Relaxed structures: R-3m AgScO2(0001) on Fdd2 PtF4(110)

4 cells of AgScO2(0001) on 1 of PtF4(110), with [1-100] along [001]; the film is strained by +4.1% and −0.1% in the plane and −0.7% along its normal. The learned potential PET-MAD placed the film on the substrate, for up to three pairs of terminations. DFT then relaxed up to 6 Å on each side of the interface, with the rest of the substrate held and the rest of the film rigid, and the same atoms of each slab alone.

The interface (12 Ag, 48 F, 24 O, 12 Pt and 12 Sc atoms), relaxed in r2SCAN+rVV10:
108
Lattice="5.5336 0 0 0 6.659 0 0 0 51.2" pbc="T T F"
F 3.239 2.821 6.731
F 4.124 5.756 6.665
F 2.69 0.705 8.279
F 5.425 0.717 8.344
Pt 2.769 2.653 8.501
Pt 4.165 5.995 8.521
F 2.699 4.604 8.703
F 5.442 4.63 8.712
F 3.844 2.447 10.043
F 1.382 2.502 10.048
F 4.096 6.281 10.533
F 1.272 6.308 10.606
F 5.444 4.179 11.69
F 2.651 4.175 11.753
Pt 1.387 2.809 11.972
Pt 5.514 6.125 11.955
F 5.441 1.418 12.181
F 2.66 1.461 12.26
F 1.246 5.939 13.344
F 4.031 5.945 13.353
F 1.265 3.153 13.909
F 4.013 3.159 13.917
F 2.648 0.995 15.036
F 5.396 0.986 15.031
Pt 2.737 2.948 15.294
Pt 4.121 6.277 15.294
F 2.648 4.901 15.552
F 5.396 4.91 15.558
F 1.265 2.743 16.68
F 4.013 2.737 16.671
F 1.246 6.616 17.244
F 4.031 6.61 17.236
F 2.629 4.443 18.358
F 5.415 4.452 18.363
Pt 1.354 3.075 18.621
Pt 5.504 6.405 18.621
F 2.629 1.707 18.885
F 5.415 1.698 18.879
F 1.246 6.193 19.998
F 4.031 6.199 20.007
F 1.265 3.408 20.563
F 4.013 3.413 20.571
F 2.644 1.246 21.669
F 5.368 1.221 21.705
Pt 2.731 3.191 21.928
Pt 4.099 6.52 21.948
F 2.641 5.132 22.216
F 5.364 5.161 22.227
F 1.264 2.974 23.296
F 3.982 2.985 23.322
F 3.967 0.182 23.903
F 1.235 0.175 23.953
F 5.375 4.737 25.038
F 2.685 4.649 25.148
Pt 1.294 3.343 25.246
Pt 5.381 0.064 25.342
F 5.318 2.044 25.521
F 2.644 2.001 25.571
F 1.189 6.61 26.702
F 1.201 3.716 27.106
Ag 3.513 0.706 27.225
Ag 3.822 4.392 27.153
O 4.808 0.232 28.812
O 2.282 1.791 28.783
O 4.83 3.569 28.927
O 2.252 5.243 28.885
Sc 1.25 3.553 29.573
Sc 1.263 0.206 29.697
Sc 4.013 1.923 29.967
Sc 3.984 5.199 30.008
O 0.389 1.877 30.799
O 0.368 5.242 30.819
O 3.065 0.244 30.881
O 2.998 3.535 30.865
Ag 3.082 0.225 32.888
Ag 0.315 1.89 32.888
Ag 3.082 3.555 32.888
Ag 0.315 5.22 32.888
O 3.074 0.225 34.954
O 0.307 1.89 34.954
O 3.074 3.555 34.954
O 0.307 5.22 34.954
Sc 4.927 0.225 35.961
Sc 2.16 1.89 35.961
Sc 4.927 3.554 35.961
Sc 2.16 5.219 35.961
O 1.247 0.224 36.968
O 4.014 1.889 36.968
O 1.247 3.554 36.968
O 4.014 5.218 36.968
Ag 1.238 0.225 39.034
Ag 4.005 1.89 39.034
Ag 1.238 3.555 39.034
Ag 4.005 5.22 39.034
O 1.26 0.229 41.087
O 3.972 1.894 41.097
O 1.26 3.559 41.087
O 3.972 5.223 41.097
Sc 0.302 1.896 42.035
Sc 0.302 5.226 42.035
Sc 3.114 0.232 42.136
Sc 3.114 3.561 42.136
O 4.948 0.23 43.06
O 2.153 1.894 43.147
O 4.948 3.559 43.06
O 2.153 5.224 43.147
Ag 1.173 0.227 44.486
Ag 1.173 3.556 44.486

The strained slab of R-3m AgScO2(0001) alone (12 Ag, 24 O and 12 Sc atoms), relaxed in r2SCAN+rVV10:
48
Lattice="5.5336 0 0 0 6.659 0 0 0 30.24" pbc="T T F"
Ag 2.994 3.621 6.554
Ag 0.229 5.195 6.554
O 4.92 3.585 7.948
O 2.153 5.231 7.949
O 4.927 0.202 7.967
O 2.16 1.954 7.967
Sc 1.243 0.29 8.908
Sc 4.009 1.867 8.907
Sc 1.234 3.541 9.061
Sc 4.001 5.274 9.061
O 3.081 0.262 9.974
O 0.314 1.895 9.974
O 3.11 3.566 9.984
O 0.343 5.249 9.984
Ag 3.083 0.246 12.044
Ag 0.316 1.911 12.044
Ag 3.083 3.575 12.044
Ag 0.316 5.24 12.044
O 3.075 0.246 14.11
O 0.308 1.911 14.11
O 3.075 3.575 14.11
O 0.308 5.24 14.11
Sc 4.928 0.246 15.117
Sc 2.161 1.91 15.117
Sc 4.928 3.575 15.117
Sc 2.161 5.24 15.117
O 1.247 0.245 16.124
O 4.014 1.909 16.124
O 1.247 3.574 16.124
O 4.014 5.239 16.124
Ag 1.238 0.246 18.189
Ag 4.005 1.911 18.189
Ag 1.238 3.575 18.189
Ag 4.005 5.24 18.189
O 1.26 0.25 20.243
O 1.26 3.579 20.243
O 3.973 1.914 20.253
O 3.973 5.244 20.253
Sc 0.302 1.917 21.191
Sc 0.302 5.246 21.191
Sc 3.115 0.252 21.292
Sc 3.115 3.582 21.292
O 4.949 0.25 22.216
O 4.949 3.58 22.216
O 2.154 1.914 22.302
O 2.154 5.244 22.302
Ag 1.174 0.247 23.642
Ag 1.174 3.577 23.642
